Relaxed point defects in Zn4SeS3 (R3m)

Each is one defect in a periodic cell, named by the atoms that it adds and removes. Nearby atoms may have rearranged, and its site needn't be the most stable one. Unless it was free, the lattice is the bulk crystal's, which may come from another functional.

One interstitial Te atom (S21Se7TeZn28, charge -2), loosely relaxed in r2SCAN:
57
Lattice="-9.6473 3.3419 0 -1.9295 10.0258 0 -1.9295 -1.114 -12.6125" pbc="T T T"
Zn -5.822 5.541 -12.583
Zn -3.859 8.868 -12.598
Zn -7.714 2.032 -12.498
Zn -9.606 5.52 -12.486
Zn -11.673 8.86 -12.465
S -3.936 2.238 -10.392
S -7.885 8.82 -10.395
S -5.881 5.559 -10.253
S -3.938 8.859 -10.283
S -7.797 2.137 -10.203
S -9.717 5.518 -10.191
S -11.704 8.85 -10.166
Zn -5.969 10.004 -9.773
Zn -9.744 3.282 -9.474
Zn -5.846 3.304 -9.545
Zn -11.673 6.587 -9.454
Zn -7.808 6.667 -9.461
Zn -9.728 9.941 -9.47
Zn -3.971 6.666 -9.425
S -6.09 10.017 -7.58
S -9.667 3.302 -7.166
S -5.841 3.317 -7.228
S -7.829 6.654 -7.169
S -9.782 10.007 -7.169
S -2.004 3.257 -7.132
S -3.99 6.657 -7.114
Zn -7.777 11.069 -6.507
Zn -7.737 4.418 -6.409
Zn -3.929 4.409 -6.433
Zn -9.735 7.789 -6.398
Zn -5.884 7.958 -6.35
Zn -11.706 11.124 -6.379
Zn -1.791 1.115 -6.103
S -4.919 9.61 -4.962
S -7.711 4.069 -4.108
S -3.853 4.241 -4.107
S -9.808 8.105 -4.109
S -7.653 11.188 -4.135
S -11.651 11.076 -4.048
S -1.25 1.647 -3.781
Te -6.395 7.213 -3.763
Zn -3.528 1.965 -3.488
Zn -2.142 5.559 -3.332
Zn -8.88 6.042 -3.268
Zn -3.458 9.383 -3.295
Zn -9.659 11.965 -3.347
Zn -7.956 9.145 -3.221
Zn -5.79 4.857 -3.119
Se -3.866 2.156 -0.972
Se -1.99 5.545 -0.892
Se -3.877 8.884 -0.92
Se -9.668 12.147 -0.867
Se -9.548 5.554 -0.812
Se -7.851 8.878 -0.786
Se -5.79 5.377 -0.709
Zn -1.916 3.281 -0.096
Zn -5.849 9.97 -0.082

One interstitial Te atom (S21Se7TeZn28), relaxed in r2SCAN:
57
Lattice="-9.6473 3.3419 0 -1.9295 10.0258 0 -1.9295 -1.114 -12.6125" pbc="T T T"
Zn -11.569 2.341 -12.565
Zn -7.722 8.927 -12.575
Zn -11.668 8.97 -12.557
Zn -7.727 2.011 -12.521
Zn -9.708 5.686 -12.476
Zn -5.758 5.665 -12.481
S -3.89 2.297 -10.345
S -7.73 8.926 -10.26
S -3.876 8.954 -10.269
S -7.738 2.161 -10.202
S -9.696 5.614 -10.172
S -5.772 5.636 -10.167
S -11.613 8.946 -10.245
Zn -3.877 0.087 -9.616
Zn -9.659 3.35 -9.555
Zn -5.819 3.367 -9.57
Zn -11.622 6.716 -9.527
Zn -7.739 6.71 -9.496
Zn -3.849 6.742 -9.479
Zn -9.657 9.983 -9.464
S -5.805 10.145 -7.321
S -9.707 3.305 -7.238
S -1.899 3.342 -7.221
S -5.807 3.35 -7.236
S -7.738 6.68 -7.165
S -3.872 6.688 -7.163
S -9.659 10.019 -7.146
Zn -7.776 4.406 -6.577
Zn -3.832 4.419 -6.572
Zn -5.806 7.877 -6.643
Zn -5.797 1.134 -6.446
Zn -1.939 1.123 -6.439
Zn -9.65 7.804 -6.405
Zn -11.588 11.139 -6.429
S -5.81 8.564 -4.484
S -7.932 4.209 -4.264
S -3.691 4.176 -4.266
S -1.785 1.172 -4.109
S -9.653 7.844 -4.079
S -11.677 11.043 -4.105
S -7.797 11.245 -4.109
Zn -5.8 4.746 -3.861
Zn -3.799 2.03 -3.384
Zn -2.009 5.516 -3.335
Zn -9.535 5.657 -3.336
Zn -7.811 9.03 -3.321
Zn -3.796 8.995 -3.332
Zn -9.784 12.113 -3.337
Te -5.831 6.839 -2.572
Se -3.851 2.218 -0.942
Se -2.001 5.615 -0.907
Se -9.615 5.653 -0.903
Se -9.714 12.284 -0.907
Se -7.798 9.026 -0.825
Se -3.819 9.001 -0.844
Se -5.812 5.475 -0.271
Zn -1.942 3.382 -0.046

One interstitial Te atom (S21Se7TeZn28, charge +2), loosely relaxed in r2SCAN:
57
Lattice="-9.6473 3.3419 0 -1.9295 10.0258 0 -1.9295 -1.114 -12.6125" pbc="T T T"
Zn -5.883 5.493 -12.458
Zn -1.924 -0.995 -12.448
S -9.704 5.59 -10.366
S -11.624 8.958 -10.352
S -7.765 2.24 -10.338
S -3.895 2.252 -10.348
S -7.763 8.933 -10.338
S -5.836 5.526 -10.201
S -3.848 8.947 -10.191
Zn -3.903 0.024 -9.619
Zn -9.636 3.4 -9.553
Zn -11.612 6.733 -9.648
Zn -7.786 6.698 -9.636
Zn -3.9 6.683 -9.573
Zn -9.679 10.034 -9.611
Zn -5.825 3.298 -9.545
S -1.987 3.437 -7.332
S -7.823 6.668 -7.319
S -9.661 10.025 -7.287
S -5.837 10.055 -7.29
S -5.823 3.339 -7.226
S -9.669 3.387 -7.223
S -3.916 6.703 -7.237
Zn -1.978 1.222 -6.704
Zn -5.914 7.793 -6.692
Zn -11.6 11.153 -6.682
Zn -5.821 1.123 -6.538
Zn -7.723 4.477 -6.532
Zn -3.907 4.473 -6.545
Zn -9.696 7.81 -6.548
S -1.976 1.422 -4.317
S -6.106 7.713 -4.312
S -7.712 4.438 -4.179
S -3.909 4.522 -4.193
S -9.629 7.73 -4.198
Te -3.947 8.958 -4.231
S -11.128 10.864 -4.234
S -7.62 11.128 -4.193
Zn -7.479 2.287 -3.428
Zn -3.927 2.343 -3.391
Zn -1.909 5.329 -3.421
Zn -9.577 5.553 -3.39
Zn -5.819 5.552 -3.376
Zn -7.851 8.977 -3.372
Zn -2.314 8.042 -2.092
Se -3.914 2.267 -0.981
Se -9.704 5.578 -0.968
Se -5.84 5.614 -0.956
Se -1.992 5.615 -0.971
Se -7.762 8.931 -0.975
Se -9.72 12.283 -0.972
Se -3.869 8.908 -0.542
Zn -1.972 3.312 -0.022
Zn -5.79 3.411 -0.014
Zn -7.78 6.707 -0.047
Zn -9.65 10.035 -0.022
Zn -5.916 10.106 -0.023

One interstitial Te atom (S21Se7TeZn28, charge +4), loosely relaxed in r2SCAN:
57
Lattice="-9.6473 3.3419 0 -1.9295 10.0258 0 -1.9295 -1.114 -12.6125" pbc="T T T"
Zn -5.72 5.705 -12.555
Zn -7.612 8.969 -12.563
Zn -7.728 2.001 -12.513
Zn -3.91 2.305 -12.546
Zn -11.748 8.902 -12.546
Zn -13.439 12.031 -12.519
Zn -9.663 4.716 -11.992
S -7.734 2.232 -10.269
S -3.863 2.211 -10.289
S -5.783 5.587 -10.299
S -11.583 8.899 -10.292
S -7.744 8.905 -10.309
S -3.85 8.902 -10.266
S -9.652 5.543 -10.005
Zn -5.778 3.357 -9.592
Zn -5.81 10.004 -9.566
Zn -11.644 6.701 -9.508
Zn -7.654 6.715 -9.528
Zn -3.854 6.669 -9.507
Zn -9.656 10.013 -9.545
Zn -9.652 3.237 -9.378
S -5.776 3.394 -7.28
S -1.914 3.33 -7.198
S -7.705 6.692 -7.207
S -3.853 6.685 -7.195
S -9.644 10.035 -7.23
S -5.812 10.029 -7.249
S -9.66 3.303 -7.106
Zn -5.79 1.175 -6.628
Zn -7.712 4.447 -6.594
Zn -3.825 4.446 -6.559
Zn -9.634 7.816 -6.591
Zn -5.777 7.817 -6.594
Zn -1.967 1.094 -6.544
Zn -11.563 11.098 -6.466
S -7.724 11.364 -4.284
S -2.027 1.082 -4.182
S -3.751 4.447 -4.202
S -7.722 4.48 -4.182
S -9.647 7.85 -4.166
S -5.777 7.868 -4.15
S -11.562 11.147 -4.132
Zn -9.766 5.528 -3.865
Zn -5.662 5.53 -3.939
Zn -7.737 9.214 -3.782
Zn -7.746 2.243 -3.428
Zn -3.866 2.273 -3.399
Zn -1.925 5.635 -3.389
Zn -3.782 8.925 -3.411
Te -7.662 6.864 -2.049
Se -7.736 9.159 -1.094
Se -3.845 2.258 -0.952
Se -2.001 5.569 -0.964
Se -3.843 8.971 -0.967
Se -9.618 12.192 -0.976
Se -9.669 5.517 -0.891
Se -5.764 5.551 -0.87

One interstitial Te atom (S21Se7TeZn28, charge -1, atomic moments summing to 0.7 μB), loosely relaxed in r2SCAN:
57
Lattice="-9.6473 3.3419 0 -1.9295 10.0258 0 -1.9295 -1.114 -12.6125" pbc="T T T"
Zn -3.87 2.292 -12.61
Zn -13.464 12.223 -12.566
Te -9.186 6.249 -10.628
S -4.15 2.547 -10.36
S -7.838 2.21 -10.333
S -5.69 5.568 -10.297
S -3.976 8.464 -10.332
S -11.427 8.937 -10.346
S -7.471 9.194 -10.31
S -11.149 4.581 -9.95
Zn -3.591 0.297 -9.612
Zn -6.062 3.444 -9.552
Zn -9.506 10.027 -9.576
Zn -3.717 6.402 -9.505
Zn -11.716 6.78 -9.525
Zn -9.818 2.879 -9.424
Zn -7.155 7.078 -9.387
S -5.759 3.394 -7.237
S -11.516 6.744 -7.186
S -3.764 6.672 -7.188
S -7.592 6.753 -7.151
S -9.568 10.049 -7.243
S -5.72 10.073 -7.239
S -9.566 3.284 -7.125
Zn -1.856 1.139 -6.522
Zn -5.702 1.16 -6.539
Zn -7.668 4.485 -6.475
Zn -3.799 4.45 -6.468
Zn -9.577 7.841 -6.492
Zn -5.642 7.863 -6.463
Zn -11.478 11.107 -6.406
S -1.881 1.129 -4.161
S -3.782 4.457 -4.153
S -9.586 7.814 -4.155
S -5.709 7.828 -4.153
S -7.668 11.231 -4.216
S -7.683 4.507 -4.142
S -11.515 11.141 -4.097
Zn -5.697 5.573 -3.459
Zn -7.649 9.002 -3.538
Zn -3.799 2.247 -3.379
Zn -7.657 2.271 -3.396
Zn -1.856 5.575 -3.379
Zn -3.799 8.939 -3.383
Zn -9.626 5.576 -3.35
Se -5.676 5.548 -1.051
Se -7.666 9.042 -1.132
Se -9.627 12.273 -0.968
Se -3.833 2.24 -0.947
Se -9.667 5.563 -0.908
Se -1.882 5.614 -0.95
Se -3.83 8.931 -0.949
Zn -7.648 6.743 -0.427
Zn -5.773 3.35 -0.05
Zn -3.821 6.713 -0.008
Zn -9.573 10.036 -0.044
Zn -5.742 10.017 0

One interstitial Te atom (S21Se7TeZn28, charge +1, atomic moments summing to 0.6 μB), loosely relaxed in r2SCAN:
57
Lattice="-9.6473 3.3419 0 -1.9295 10.0258 0 -1.9295 -1.114 -12.6125" pbc="T T T"
Zn -11.541 2.292 -12.569
Zn -11.677 8.937 -12.566
Zn -7.719 8.911 -12.596
Zn -7.709 1.97 -12.509
Zn -9.73 5.665 -12.423
Zn -5.702 5.653 -12.43
S -3.888 2.268 -10.333
S -11.6 8.925 -10.264
S -7.73 8.909 -10.286
S -3.869 8.931 -10.28
S -7.729 2.154 -10.205
S -9.698 5.606 -10.147
S -5.76 5.628 -10.147
Zn -3.874 0.049 -9.616
Zn -9.655 3.33 -9.554
Zn -5.807 3.352 -9.56
Zn -11.636 6.708 -9.516
Zn -7.732 6.709 -9.494
Zn -3.825 6.727 -9.479
Zn -9.652 9.97 -9.478
S -5.81 10.12 -7.309
S -9.712 3.308 -7.24
S -5.811 3.352 -7.23
S -1.921 3.356 -7.21
S -7.729 6.689 -7.162
S -3.872 6.698 -7.162
S -9.663 10.015 -7.16
Zn -7.781 4.414 -6.598
Zn -3.854 4.437 -6.566
Zn -5.8 7.872 -6.623
Zn -5.804 1.132 -6.489
Zn -1.946 1.132 -6.483
Zn -9.652 7.801 -6.431
Zn -11.585 11.14 -6.448
S -5.796 8.485 -4.399
S -7.964 4.258 -4.266
S -3.73 4.279 -4.232
S -1.826 1.224 -4.141
S -9.641 7.872 -4.094
S -11.678 11.076 -4.115
S -7.794 11.289 -4.144
Zn -5.853 4.774 -3.847
Zn -3.819 2.102 -3.388
Zn -7.847 9.134 -3.358
Zn -3.748 9.092 -3.353
Zn -9.786 12.147 -3.35
Zn -1.968 5.555 -3.332
Zn -9.595 5.688 -3.341
Te -5.871 6.82 -2.48
Se -3.84 2.202 -0.951
Se -9.598 5.617 -0.905
Se -1.998 5.574 -0.907
Se -7.797 8.99 -0.864
Se -3.812 8.963 -0.873
Se -9.683 12.251 -0.921
Se -5.789 5.46 -0.237
Zn -1.923 3.342 -0.025

One interstitial Te atom (S21Se7TeZn28, charge +3, atomic moments summing to 0.7 μB), loosely relaxed in r2SCAN:
57
Lattice="-9.6473 3.3419 0 -1.9295 10.0258 0 -1.9295 -1.114 -12.6125" pbc="T T T"
Zn -7.692 2.307 -12.477
Zn -3.882 2.368 -12.49
Zn -5.762 5.465 -12.46
Zn -9.465 5.666 -12.465
Zn -11.563 8.783 -12.45
Zn -7.738 8.848 -12.485
Te -11.079 2.537 -12.191
S -3.808 2.146 -10.224
S -7.673 2.171 -10.212
S -9.628 5.491 -10.203
S -5.774 5.508 -10.198
S -11.544 8.835 -10.184
S -7.687 8.843 -10.211
S -3.801 8.759 -9.775
Zn -5.733 3.276 -9.458
Zn -9.613 9.965 -9.474
Zn -11.541 6.615 -9.444
Zn -7.692 6.624 -9.443
Zn -5.83 9.979 -9.396
Zn -9.502 3.313 -9.321
Zn -3.834 6.441 -9.335
S -9.631 10.012 -7.172
S -5.744 3.284 -7.145
S -1.913 3.302 -7.129
S -7.7 6.651 -7.141
S -5.787 9.989 -7.087
S -9.582 3.314 -7.03
S -3.845 6.599 -7.049
Zn -1.903 1.074 -6.549
Zn -9.623 7.798 -6.488
Zn -7.621 4.438 -6.415
Zn -3.839 4.378 -6.364
Zn -5.774 7.742 -6.411
Zn -11.558 11.074 -6.415
Zn -7.723 11.102 -6.399
S -9.652 7.862 -4.164
S -1.949 1.084 -4.059
S -7.673 4.436 -4.074
S -5.829 7.76 -4.075
S -11.561 11.101 -4.076
S -7.751 11.105 -4.051
S -3.85 4.449 -4.035
Zn -9.557 5.646 -3.674
Zn -3.871 8.751 -3.457
Zn -7.744 2.224 -3.444
Zn -3.967 2.258 -3.402
Zn -1.918 5.546 -3.35
Zn -5.764 5.561 -3.346
Zn -7.727 8.883 -3.346
Zn -1.782 1.117 -1.719
Se -9.614 5.948 -1.155
Se -3.828 2.203 -0.864
Se -5.764 5.572 -0.88
Se -1.928 5.638 -0.89
Se -7.707 8.929 -0.882
Se -3.861 8.864 -0.928
Se -9.491 12.13 -0.903
